Relaxed structures from a DFT study of H on Se's site in free-standing monolayer InSe

They can include metastable forms and reference structures, such as a clean host or a free molecule. Learned potentials proposed many of the starting structures, and made any amorphous part.

A slab (HIn72Se71, charge +1), relaxed in HSE06:
144
Lattice="24.2335 0 0 -12.1167 20.9868 0 0 0 21" pbc="T T F"
Se -0.014 2.323 7.753
Se 4.097 2.322 7.841
Se 2.04 5.884 7.84
Se 10.061 19.804 7.848
Se 8.094 2.334 7.909
Se 12.12 2.331 7.914
Se 16.146 2.326 7.905
Se 20.163 2.309 7.851
Se -2.021 5.828 7.876
Se 6.086 5.845 7.897
Se 10.117 5.836 7.916
Se 14.147 5.832 7.924
Se 18.178 5.829 7.917
Se -4.042 9.313 7.936
Se -0.005 9.334 7.895
Se 4.048 9.34 7.906
Se 8.094 9.34 7.915
Se 12.131 9.335 7.93
Se 16.162 9.329 7.938
Se -6.066 12.82 7.945
Se -2.032 12.819 7.92
Se 2.01 12.82 7.909
Se 6.059 12.828 7.911
Se 10.105 12.833 7.922
Se 14.141 12.829 7.937
Se -8.091 16.328 7.936
Se -4.051 16.316 7.921
Se -0.017 16.314 7.913
Se 4.02 16.311 7.902
Se 8.067 16.318 7.902
Se 12.118 16.326 7.914
Se -10.099 19.821 7.875
Se -6.055 19.813 7.897
Se -2.029 19.815 7.912
Se 1.999 19.811 7.904
Se 6.024 19.802 7.878
In 2.011 3.493 8.893
In 24.203 0.001 9.04
In 22.202 3.47 9.04
In 6.089 3.518 9.14
In 18.165 3.489 9.146
In -0.003 7.003 9.119
In 4.071 7.012 9.138
In 6.038 17.476 9.148
In 10.085 17.484 9.142
In -8.073 20.98 9.12
In 8.042 20.965 9.114
In 10.114 3.505 9.168
In 14.136 3.498 9.171
In 8.108 7.013 9.165
In 12.133 7.003 9.18
In 16.161 6.996 9.184
In 20.198 6.98 9.174
In -6.056 10.489 9.198
In -2.022 10.493 9.173
In 2.016 10.494 9.157
In 6.073 10.504 9.165
In 10.112 10.504 9.178
In 14.145 10.498 9.192
In -8.081 13.995 9.198
In -4.043 13.989 9.185
In -0.01 13.985 9.169
In 4.031 13.985 9.162
In 8.078 13.991 9.167
In 12.12 13.996 9.181
In -6.06 17.487 9.174
In -2.03 17.483 9.171
In 2.004 17.48 9.161
In 14.124 17.5 9.172
In -4.04 20.984 9.16
In -0.01 20.983 9.165
In 4.018 20.975 9.15
In 2.37 3.7 11.679
In 24.091 0.086 11.834
In 22.215 3.333 11.835
In 4.016 0.023 11.915
In 6.117 3.529 11.947
In 18.18 3.484 11.947
In 0.008 6.964 11.914
In 4.095 7.03 11.946
In 6.034 17.474 11.948
In 10.088 17.5 11.943
In 4.013 20.974 11.95
In 8.019 20.953 11.914
In 10.117 3.507 11.968
In 14.144 3.496 11.971
In -3.994 6.917 11.978
In 8.116 7.018 11.965
In 12.139 7.003 11.98
In 16.174 6.99 11.985
In -6.043 10.473 11.999
In -2.017 10.473 11.971
In 2.009 10.48 11.956
In 6.076 10.506 11.965
In 10.115 10.509 11.979
In 14.15 10.501 11.993
In -8.089 14.015 11.999
In -4.045 13.988 11.985
In -0.013 13.979 11.969
In 4.027 13.979 11.962
In 8.08 13.998 11.967
In 12.122 14.01 11.982
In -6.075 17.502 11.973
In -2.036 17.484 11.971
In 2.001 17.478 11.961
In -10.144 17.568 11.976
In -4.056 20.984 11.959
In -0.016 20.983 11.965
H -0.555 2.01 12.304
Se -10.217 20 13.149
Se 8.078 2.335 13.216
Se 12.121 2.327 13.224
Se 16.172 2.317 13.209
Se 20.227 2.292 13.181
Se 4.014 2.371 13.176
Se -1.924 5.638 13.15
Se 2.041 5.789 13.175
Se 6.082 5.844 13.215
Se 10.112 5.834 13.228
Se 14.153 5.823 13.233
Se 18.202 5.795 13.227
Se -4.008 9.259 13.223
Se 0.004 9.267 13.204
Se 4.042 9.327 13.214
Se 8.088 9.339 13.227
Se 12.126 9.333 13.238
Se 16.166 9.317 13.247
Se -6.063 12.823 13.238
Se -2.024 12.802 13.229
Se 2.009 12.803 13.217
Se 6.057 12.832 13.221
Se 10.1 12.844 13.23
Se 14.132 12.84 13.246
Se -4.062 16.33 13.23
Se -0.016 16.313 13.22
Se 4.024 16.312 13.213
Se 8.074 16.345 13.206
Se -8.122 16.385 13.223
Se 12.1 16.363 13.224
Se -2.044 19.823 13.219
Se 2.002 19.813 13.215
Se 6.034 19.806 13.206
Se -6.109 19.855 13.207
Se 10.079 19.868 13.178

A slab (HIn72Se71, net moment 1 μB), relaxed in HSE06:
144
Lattice="24.2335 0 0 -12.1167 20.9868 0 0 0 21" pbc="T T F"
Se 0.069 2.348 7.765
Se 4.101 2.318 7.787
Se 2.035 5.899 7.792
Se 8.104 2.335 7.883
Se 12.132 2.332 7.901
Se 16.167 2.328 7.904
Se 20.202 2.314 7.883
Se -1.998 5.815 7.907
Se 6.081 5.843 7.865
Se 10.123 5.834 7.893
Se 14.16 5.83 7.916
Se 18.197 5.825 7.921
Se -4.031 9.302 7.941
Se -0.003 9.334 7.897
Se 8.097 9.34 7.887
Se 12.139 9.331 7.912
Se 16.172 9.323 7.931
Se 4.051 9.355 7.878
Se -6.061 12.816 7.94
Se -2.031 12.821 7.913
Se 2.01 12.828 7.899
Se 6.06 12.836 7.887
Se 10.109 12.831 7.901
Se 14.147 12.825 7.923
Se -8.091 16.327 7.926
Se -4.05 16.318 7.911
Se -0.015 16.319 7.905
Se 4.023 16.318 7.894
Se 8.069 16.322 7.886
Se 12.123 16.324 7.9
Se -10.1 19.824 7.875
Se -6.057 19.816 7.886
Se -2.025 19.817 7.9
Se 2.007 19.816 7.897
Se 6.039 19.81 7.882
Se 10.076 19.814 7.854
In -0.012 0.047 9.046
In 2.104 3.548 9.044
In 4.042 0.029 9.109
In 8.072 0.007 9.144
In -1.941 3.443 9.058
In 6.065 3.501 9.108
In 10.111 3.502 9.149
In 0.038 6.993 9.134
In 4.049 7.007 9.104
In 8.095 7.002 9.133
In 2.024 10.493 9.146
In 6.072 10.503 9.138
In 4.035 13.986 9.147
In 8.08 13.992 9.144
In 6.046 17.481 9.14
In 10.092 17.491 9.127
In 4.028 20.978 9.147
In 8.064 20.966 9.132
In 12.108 -0.001 9.154
In 14.148 3.494 9.161
In 18.194 3.486 9.154
In -4.01 6.965 9.187
In 12.134 6.997 9.161
In 16.177 6.988 9.178
In -6.044 10.482 9.193
In -2.012 10.491 9.17
In 10.111 10.497 9.154
In 14.151 10.493 9.177
In -8.077 13.998 9.185
In -4.039 13.993 9.177
In -0.008 13.988 9.16
In 12.123 13.995 9.162
In -10.109 17.513 9.163
In -6.062 17.498 9.161
In -2.031 17.489 9.16
In 2.006 17.485 9.152
In 24.043 0.057 11.844
In 8.045 0.017 11.943
In 3.99 0.075 11.907
In 22.307 3.301 11.857
In 1.893 3.528 11.89
In 6.031 3.514 11.909
In 10.095 3.502 11.947
In 0.048 6.96 11.936
In 4.059 7.007 11.904
In 8.096 7.003 11.931
In 2.021 10.479 11.946
In 6.07 10.5 11.936
In 4.029 13.979 11.946
In 8.074 13.984 11.942
In 6.034 17.472 11.939
In 10.072 17.467 11.926
In 8.027 20.95 11.934
In 4.013 20.974 11.946
In 12.092 0 11.952
In 14.143 3.491 11.96
In 18.194 3.477 11.952
In -3.969 6.902 11.989
In 12.134 6.996 11.96
In 16.185 6.983 11.978
In -6.034 10.469 11.993
In -2.01 10.479 11.966
In 10.111 10.498 11.952
In 14.154 10.495 11.977
In -8.088 14.018 11.985
In -4.045 13.997 11.975
In -0.013 13.984 11.96
In 12.123 14.002 11.961
In -6.084 17.519 11.958
In -2.043 17.493 11.959
In 1.998 17.482 11.951
In -10.151 17.578 11.965
H -0.75 1.81 12.456
Se 3.985 2.392 13.147
Se -10.23 19.99 13.136
Se 12.114 2.332 13.205
Se 16.168 2.317 13.204
Se 20.231 2.296 13.177
Se 8.057 2.351 13.182
Se -1.909 5.637 13.158
Se 6.07 5.841 13.165
Se 10.106 5.835 13.2
Se 14.152 5.822 13.216
Se 18.205 5.795 13.227
Se 2.073 5.856 13.193
Se -4.002 9.262 13.218
Se 0.006 9.294 13.197
Se 4.057 9.334 13.184
Se 8.087 9.332 13.193
Se 12.126 9.329 13.215
Se 16.168 9.315 13.235
Se -6.063 12.824 13.225
Se -2.027 12.815 13.221
Se 2.011 12.813 13.202
Se 6.057 12.827 13.199
Se 10.098 12.833 13.203
Se 14.133 12.833 13.228
Se -4.068 16.339 13.216
Se -0.021 16.32 13.208
Se 4.019 16.311 13.199
Se 8.06 16.315 13.193
Se 12.097 16.345 13.206
Se -8.125 16.384 13.207
Se -2.053 19.831 13.202
Se 1.995 19.815 13.204
Se 6.022 19.798 13.204
Se 10.044 19.79 13.192
Se -6.123 19.864 13.181

A slab (HIn72Se71, charge -1), relaxed in r2SCAN+rVV10:
144
Lattice="24.0428 0 0 -12.0214 20.8217 0 0 0 21" pbc="T T F"
Se 4.062 2.318 7.77
Se 8.058 2.31 7.801
Se 12.04 2.306 7.816
Se 16.025 2.298 7.831
Se 20.026 2.278 7.809
Se 0.027 2.371 7.816
Se -2 5.767 7.79
Se 2.041 5.811 7.766
Se 6.047 5.81 7.804
Se 10.051 5.803 7.819
Se 14.046 5.794 7.837
Se 18.046 5.778 7.847
Se 0.001 9.239 7.835
Se 4.028 9.273 7.825
Se 8.042 9.287 7.832
Se 1.996 12.711 7.845
Se 6.021 12.743 7.848
Se -0.016 16.177 7.849
Se 1.99 19.647 7.842
Se -6.018 19.673 7.848
Se -2.011 19.653 7.842
Se -4.014 9.234 7.872
Se 12.043 9.284 7.851
Se 16.037 9.268 7.865
Se -6.029 12.732 7.887
Se -2.018 12.709 7.851
Se 10.035 12.763 7.865
Se 14.026 12.758 7.88
Se -8.049 16.232 7.897
Se -4.025 16.189 7.854
Se 3.995 16.182 7.851
Se 8.021 16.222 7.87
Se 12.021 16.246 7.888
Se -10.043 19.727 7.867
Se 6.001 19.654 7.86
Se 10.028 19.719 7.898
In 3.998 0.041 9.119
In 8.008 0.01 9.107
In 12.014 -0.002 9.107
In 18.057 3.442 9.094
In 2.058 3.495 9.064
In 6.042 3.478 9.054
In 10.044 3.479 9.083
In 14.036 3.47 9.099
In -3.961 6.895 9.124
In 0.01 6.89 9.069
In 4.019 6.941 9.078
In 16.054 6.94 9.122
In 8.042 6.962 9.089
In 12.047 6.958 9.108
In -1.997 10.388 9.122
In 2.004 10.387 9.108
In 6.025 10.423 9.11
In 10.037 10.443 9.122
In 14.041 10.437 9.14
In -4.009 13.88 9.137
In -0.011 13.861 9.122
In 3.999 13.869 9.121
In 8.019 13.909 9.133
In -2.018 17.343 9.121
In 1.99 17.337 9.121
In 5.997 17.349 9.134
In -6.018 17.371 9.136
In 3.997 20.811 9.117
In 20.023 0.011 9.161
In 0.009 0.106 9.238
In 22.027 3.464 9.163
In -5.999 10.408 9.151
In -8.021 13.919 9.164
In 12.028 13.936 9.151
In -10.039 17.447 9.172
In 10.014 17.416 9.159
In 2.191 3.417 11.847
In 6.12 3.493 11.834
In 7.99 0.011 11.893
In 3.957 0.063 11.912
In 18.008 3.437 11.877
In 10.063 3.482 11.865
In 14.023 3.469 11.881
In -3.908 6.779 11.913
In 0.014 6.801 11.858
In 4.027 6.915 11.864
In 16.062 6.939 11.905
In 8.054 6.969 11.871
In 12.052 6.962 11.892
In -1.994 10.35 11.904
In 1.991 10.346 11.893
In -5.98 10.379 11.936
In 6.017 10.406 11.894
In 10.039 10.446 11.906
In 14.047 10.441 11.924
In -0.019 13.842 11.907
In 3.982 13.842 11.906
In -8.032 13.946 11.949
In -4.01 13.867 11.921
In 8.007 13.896 11.917
In 12.029 13.949 11.936
In -2.029 17.336 11.906
In 1.974 17.324 11.905
In 5.971 17.32 11.917
In -6.033 17.374 11.918
In 9.994 17.421 11.943
In -0.027 20.816 11.892
In 3.962 20.804 11.902
In -0.292 0.58 12.02
In 22.125 3.003 11.966
In -10.108 17.566 11.96
In 7.932 20.78 11.96
H 1.013 2.334 12.61
Se -1.908 5.499 13.11
Se 2.054 5.728 13.14
Se 6.062 5.799 13.129
Se 10.047 5.796 13.149
Se 0 9.14 13.141
Se -10.198 19.942 13.137
Se 8.087 2.329 13.154
Se 12.031 2.31 13.165
Se 15.988 2.299 13.167
Se 19.895 2.262 13.234
Se 4.205 2.358 13.181
Se 18.048 5.749 13.168
Se 14.042 5.784 13.163
Se -3.975 9.15 13.163
Se 4.022 9.227 13.157
Se 16.036 9.249 13.196
Se 8.037 9.272 13.167
Se 12.036 9.271 13.179
Se -6.022 12.723 13.189
Se -2.014 12.673 13.182
Se 1.981 12.666 13.171
Se 6.003 12.712 13.178
Se 10.025 12.754 13.189
Se 14.02 12.753 13.209
Se -4.031 16.187 13.189
Se -0.03 16.161 13.177
Se 3.963 16.15 13.184
Se 7.989 16.196 13.195
Se -8.08 16.293 13.181
Se 12.005 16.258 13.215
Se 1.955 19.641 13.174
Se 5.915 19.613 13.206
Se -6.042 19.69 13.169
Se -2.03 19.657 13.165
Se 9.952 19.691 13.232

A slab (HIn72Se71, charge -1), relaxed in r2SCAN+rVV10:
144
Lattice="24.0428 0 0 -12.0214 20.8217 0 0 0 21" pbc="T T F"
Se 0.052 2.273 7.816
Se 4.001 2.32 7.78
Se 1.981 5.813 7.806
Se 8.016 9.231 7.84
Se 3.998 9.267 7.831
Se 1.994 12.744 7.846
Se 5.995 12.713 7.819
Se 10.02 12.687 7.824
Se 14.042 12.683 7.838
Se -8.01 16.169 7.833
Se -4.013 16.207 7.849
Se 4 16.207 7.848
Se 7.989 16.159 7.808
Se 12.027 16.152 7.81
Se -10.008 19.62 7.759
Se 9.987 19.614 7.771
Se -6.021 19.672 7.838
Se 8.007 2.33 7.878
Se 12.042 2.325 7.897
Se 16.083 2.324 7.911
Se 20.106 2.303 7.886
Se -1.961 5.741 7.917
Se 6.004 5.776 7.85
Se 10.031 5.77 7.871
Se 14.057 5.765 7.891
Se 18.08 5.757 7.901
Se -3.986 9.231 7.882
Se 12.04 9.22 7.858
Se 16.057 9.218 7.875
Se -0.005 9.264 7.866
Se -5.999 12.705 7.858
Se -2.008 12.74 7.856
Se -0.007 16.217 7.856
Se -2.008 19.685 7.859
Se 2.008 19.684 7.865
Se 6.021 19.668 7.861
In 12.019 20.766 9.041
In 3.961 0.024 9.064
In 7.992 0.007 9.128
In 12.021 0.002 9.148
In 5.951 3.454 9.126
In 3.972 6.934 9.093
In 8.005 6.919 9.125
In 12.04 6.913 9.148
In -5.986 10.392 9.144
In -1.996 10.423 9.141
In 2.001 10.422 9.119
In 6.007 10.401 9.101
In 10.023 10.38 9.113
In 14.046 10.378 9.13
In 12.028 13.846 9.093
In -4.011 13.894 9.128
In -0.005 13.899 9.126
In 4.009 13.887 9.111
In 8.009 13.854 9.087
In 16.032 13.864 9.117
In 10.009 17.321 9.059
In 14.019 17.347 9.082
In -6.029 17.363 9.112
In -2.015 17.37 9.129
In 2.003 17.367 9.13
In 6.021 17.351 9.115
In 4.027 20.818 9.149
In 8.055 20.807 9.136
In -1.903 3.402 9.248
In 18.127 3.442 9.189
In 2.027 3.492 9.171
In 10.015 3.463 9.16
In 14.065 3.456 9.176
In -3.948 6.91 9.175
In 0.023 6.943 9.169
In 16.076 6.907 9.164
In 9.977 17.238 11.839
In 11.852 20.666 11.819
In 7.952 0.024 11.91
In 12.007 0.009 11.932
In 16.055 0.006 11.931
In 20.111 0.009 11.93
In 3.874 0.066 11.853
In 5.824 3.465 11.915
In 9.978 3.46 11.944
In 7.999 6.912 11.908
In 12.038 6.906 11.933
In 16.085 6.898 11.949
In 3.991 6.976 11.875
In -5.993 10.408 11.928
In 6.011 10.411 11.883
In 10.022 10.373 11.896
In 14.045 10.374 11.914
In -2.011 10.459 11.924
In 2.009 10.454 11.904
In 8 13.832 11.869
In 12.027 13.832 11.875
In -4.028 13.922 11.912
In -0.01 13.918 11.911
In 4.014 13.903 11.896
In 16.017 13.883 11.901
In -6.062 17.396 11.895
In -2.031 17.387 11.914
In 2 17.379 11.914
In 6.028 17.363 11.901
In 13.983 17.362 11.868
In -1.346 3.412 12.027
In 18.26 3.439 11.978
In 14.09 3.452 11.962
In 1.559 3.62 11.975
In -3.931 6.919 11.96
In 0.006 7.023 11.967
H -0.561 1.421 12.547
Se 3.722 2.373 13.114
Se 12.007 16.143 13.132
Se -10.111 19.675 13.135
Se -6.119 19.725 13.141
Se 7.909 2.339 13.168
Se 12.024 2.323 13.201
Se 16.144 2.318 13.197
Se 20.362 2.328 13.153
Se -1.943 5.813 13.241
Se 5.974 5.789 13.168
Se 10.01 5.781 13.204
Se 14.052 5.774 13.22
Se 18.095 5.765 13.231
Se 2.035 5.928 13.237
Se 8.006 9.239 13.167
Se 12.028 9.234 13.186
Se 16.05 9.233 13.199
Se -3.99 9.274 13.205
Se 4.015 9.293 13.167
Se 0.003 9.357 13.21
Se -6.02 12.74 13.184
Se 6.002 12.714 13.169
Se 10.013 12.694 13.153
Se 14.027 12.696 13.173
Se -2.021 12.783 13.192
Se 2.005 12.773 13.177
Se 7.988 16.119 13.161
Se -8.054 16.207 13.158
Se -4.051 16.244 13.178
Se -0.018 16.235 13.183
Se 4.01 16.216 13.172
Se 9.954 19.461 13.192
Se -2.049 19.698 13.189
Se 2.004 19.686 13.2
Se 6.044 19.673 13.181

A slab (HIn72Se71, charge -1), relaxed in HSE06:
144
Lattice="24.2335 0 0 -12.1167 20.9868 0 0 0 21" pbc="T T F"
Se 4.103 2.333 7.779
Se 8.124 2.325 7.817
Se 12.136 2.321 7.832
Se 16.152 2.315 7.846
Se 20.182 2.294 7.824
Se 0.034 2.396 7.817
Se -2.014 5.81 7.819
Se 10.133 5.847 7.834
Se 2.056 5.863 7.777
Se 6.097 5.855 7.818
Se 4.059 9.346 7.842
Se 8.107 9.36 7.847
Se 14.16 5.839 7.854
Se 18.191 5.823 7.869
Se -4.044 9.305 7.898
Se -0.001 9.311 7.857
Se 16.166 9.34 7.887
Se 12.141 9.356 7.869
Se -6.075 12.832 7.911
Se -2.035 12.808 7.877
Se 2.01 12.811 7.865
Se 6.068 12.842 7.864
Se 10.116 12.863 7.882
Se 14.14 12.858 7.902
Se -4.059 16.314 7.879
Se -0.018 16.302 7.869
Se 4.024 16.307 7.866
Se 8.083 16.346 7.885
Se -8.112 16.36 7.921
Se 12.118 16.373 7.909
Se -6.067 19.826 7.871
Se -2.027 19.805 7.86
Se 2.005 19.8 7.857
Se 6.046 19.806 7.873
Se -10.121 19.881 7.888
Se 10.102 19.867 7.905
In 2.084 3.526 9.045
In 6.093 3.505 9.046
In 4.029 0.044 9.118
In 8.072 0.007 9.104
In 10.125 3.505 9.077
In 14.148 3.495 9.094
In 18.199 3.466 9.09
In -3.993 6.947 9.128
In 0.012 6.946 9.071
In 4.052 6.995 9.07
In 8.108 7.016 9.081
In 12.144 7.012 9.103
In 16.183 6.993 9.12
In -2.013 10.468 9.127
In 2.019 10.469 9.106
In 6.073 10.504 9.104
In 10.118 10.524 9.117
In 14.154 10.518 9.139
In -4.041 13.988 9.142
In -0.011 13.969 9.123
In 4.03 13.977 9.117
In 8.082 14.016 9.128
In -6.066 17.507 9.14
In -2.035 17.478 9.122
In 2.004 17.472 9.116
In 6.043 17.484 9.126
In -0.007 20.982 9.101
In 4.028 20.974 9.109
In 20.18 0.008 9.151
In 0 0.112 9.214
In 22.206 3.48 9.161
In -6.046 10.49 9.154
In -8.083 14.029 9.167
In 12.124 14.044 9.15
In -10.119 17.583 9.174
In 10.091 17.55 9.153
In 2.228 3.452 11.84
In 6.171 3.519 11.841
In 8.056 0.01 11.904
In 3.986 0.07 11.925
In 10.143 3.507 11.873
In 14.135 3.494 11.89
In 18.153 3.46 11.888
In -3.94 6.832 11.931
In 0.015 6.852 11.873
In 4.062 6.969 11.87
In 8.119 7.022 11.877
In 12.148 7.014 11.9
In 16.19 6.99 11.918
In -2.009 10.428 11.923
In 2.008 10.429 11.904
In 6.066 10.487 11.902
In 10.12 10.526 11.915
In 14.158 10.521 11.938
In -4.042 13.977 11.941
In -0.018 13.951 11.921
In 4.015 13.953 11.916
In 8.07 14.004 11.926
In 12.124 14.057 11.949
In -6.082 17.513 11.936
In -2.045 17.472 11.92
In 1.989 17.461 11.915
In 6.018 17.455 11.924
In -0.025 20.979 11.9
In 3.995 20.966 11.908
In -0.309 0.566 12.012
In 22.306 3.012 11.981
In -6.028 10.462 11.953
In -8.095 14.054 11.966
In 10.069 17.554 11.952
In -10.186 17.702 11.976
In 7.998 20.943 11.964
H 1.024 2.375 12.566
Se 8.152 2.347 13.141
Se -1.923 5.542 13.097
Se 2.077 5.772 13.126
Se 6.113 5.844 13.114
Se 10.127 5.839 13.135
Se 0.004 9.213 13.135
Se 4.055 9.298 13.143
Se -10.28 20.102 13.123
Se 12.126 2.327 13.151
Se 16.115 2.313 13.153
Se 20.053 2.272 13.223
Se 4.241 2.381 13.172
Se 14.153 5.826 13.152
Se 18.19 5.789 13.16
Se -4.007 9.223 13.159
Se 8.102 9.342 13.152
Se 12.131 9.341 13.168
Se 16.163 9.319 13.188
Se -6.069 12.823 13.187
Se -2.028 12.774 13.177
Se 2 12.767 13.162
Se 6.051 12.81 13.166
Se 10.103 12.852 13.177
Se 14.131 12.852 13.201
Se -4.062 16.317 13.184
Se -0.028 16.29 13.168
Se 3.995 16.279 13.172
Se 8.048 16.321 13.182
Se -8.143 16.42 13.177
Se 12.097 16.386 13.204
Se -2.044 19.814 13.155
Se 1.973 19.795 13.161
Se 5.964 19.768 13.189
Se 10.026 19.841 13.219
Se -6.091 19.851 13.159

A slab (HIn72Se71, charge -2, net moment 1 μB), relaxed in r2SCAN+rVV10:
144
Lattice="24.0428 0 0 -12.0214 20.8217 0 0 0 21" pbc="T T F"
Se 4.029 2.297 7.732
Se 1.978 5.843 7.73
Se 0.047 2.328 7.85
Se 8.02 2.325 7.842
Se 6.002 5.779 7.817
Se 10.029 5.782 7.829
Se 12.034 9.246 7.829
Se 16.045 9.242 7.85
Se 4.005 9.27 7.812
Se 8.016 9.25 7.813
Se -6.007 12.723 7.849
Se -2.01 12.731 7.848
Se 1.997 12.74 7.829
Se 6.005 12.727 7.811
Se 10.023 12.719 7.817
Se 14.036 12.715 7.83
Se -4.012 16.203 7.844
Se -0.003 16.208 7.843
Se 4.009 16.209 7.836
Se 8.006 16.19 7.811
Se 12.032 16.195 7.825
Se -10.014 19.668 7.809
Se -6.02 19.673 7.848
Se -2 19.676 7.84
Se 2.015 19.68 7.848
Se 9.998 19.662 7.814
Se 12.04 2.322 7.851
Se 16.066 2.325 7.872
Se 20.086 2.316 7.878
Se -1.979 5.739 7.898
Se 14.049 5.78 7.854
Se 18.068 5.772 7.878
Se -3.997 9.235 7.874
Se -0.011 9.256 7.856
Se -8.024 16.199 7.852
Se 6.032 19.682 7.865
In 0.002 0.029 9.13
In 8.002 0.012 9.111
In 12.026 0.006 9.12
In 16.052 0.008 9.134
In 3.973 0.053 9.097
In 5.95 3.447 9.089
In 10.018 3.469 9.116
In 14.054 3.464 9.132
In 0.026 6.911 9.141
In 3.951 6.92 9.064
In 7.997 6.927 9.086
In 12.031 6.93 9.108
In 16.066 6.924 9.132
In -5.994 10.404 9.128
In -1.997 10.41 9.133
In 2.001 10.411 9.099
In 6.003 10.407 9.085
In 10.018 10.403 9.089
In 14.038 10.403 9.108
In -8.015 13.888 9.116
In -4.008 13.892 9.121
In -0.002 13.888 9.112
In 4.008 13.888 9.097
In 8.011 13.883 9.083
In 12.026 13.887 9.092
In -10.03 17.398 9.118
In -6.022 17.37 9.118
In -2.01 17.365 9.115
In 2.008 17.364 9.113
In 6.026 17.365 9.111
In 10.016 17.369 9.084
In 20.076 0.02 9.166
In 2.084 3.533 9.189
In 18.106 3.451 9.165
In -3.949 6.904 9.165
In -1.923 3.417 9.303
In 7.984 0.022 11.895
In 12.018 0.009 11.905
In 16.054 0.011 11.919
In -0.043 0.131 11.935
In 3.924 0.078 11.894
In 5.887 3.452 11.879
In 9.997 3.467 11.899
In 14.055 3.462 11.916
In 0.018 6.932 11.944
In 3.948 6.907 11.851
In 7.994 6.924 11.868
In 12.027 6.928 11.892
In 16.065 6.923 11.915
In -6 10.418 11.911
In -2.003 10.42 11.917
In 2.009 10.421 11.883
In 5.997 10.398 11.867
In 10.014 10.397 11.873
In 14.035 10.401 11.891
In -8.022 13.9 11.9
In -4.014 13.904 11.906
In -0.003 13.895 11.897
In 4.01 13.892 11.882
In 7.999 13.86 11.866
In 12.025 13.874 11.875
In 9.993 17.311 11.862
In -10.053 17.411 11.906
In -6.039 17.385 11.901
In -2.017 17.372 11.9
In 2.005 17.367 11.898
In 6.027 17.368 11.897
In 20.115 0.043 11.964
In 1.547 3.337 12.002
In 18.153 3.444 11.952
In -3.945 6.912 11.95
In -1.444 3.372 12.133
H 23.084 1.512 12.728
Se 7.974 2.338 13.148
Se 5.989 5.788 13.124
Se 8.01 9.246 13.141
Se 4.01 9.252 13.137
Se 6.002 12.709 13.15
Se 10.014 12.71 13.14
Se 12.01 16.169 13.149
Se -6.056 19.702 13.146
Se 12.019 2.323 13.174
Se 16.058 2.322 13.188
Se 20.154 2.349 13.203
Se 3.895 2.359 13.166
Se 2.022 5.793 13.183
Se 10.011 5.791 13.159
Se 14.031 5.787 13.177
Se 18.051 5.783 13.204
Se 12.02 9.25 13.157
Se -4.011 9.279 13.191
Se 0.015 9.299 13.174
Se 16.032 9.253 13.176
Se -6.019 12.744 13.177
Se 2.009 12.746 13.161
Se 14.022 12.714 13.163
Se -2.008 12.754 13.178
Se 7.994 16.143 13.159
Se -8.037 16.211 13.166
Se -4.024 16.221 13.174
Se -0.006 16.213 13.167
Se 4.009 16.203 13.16
Se 10.008 19.534 13.181
Se -10.052 19.695 13.201
Se -2.02 19.684 13.171
Se 2.003 19.675 13.177
Se 6.027 19.668 13.177
Se -1.973 5.853 13.27
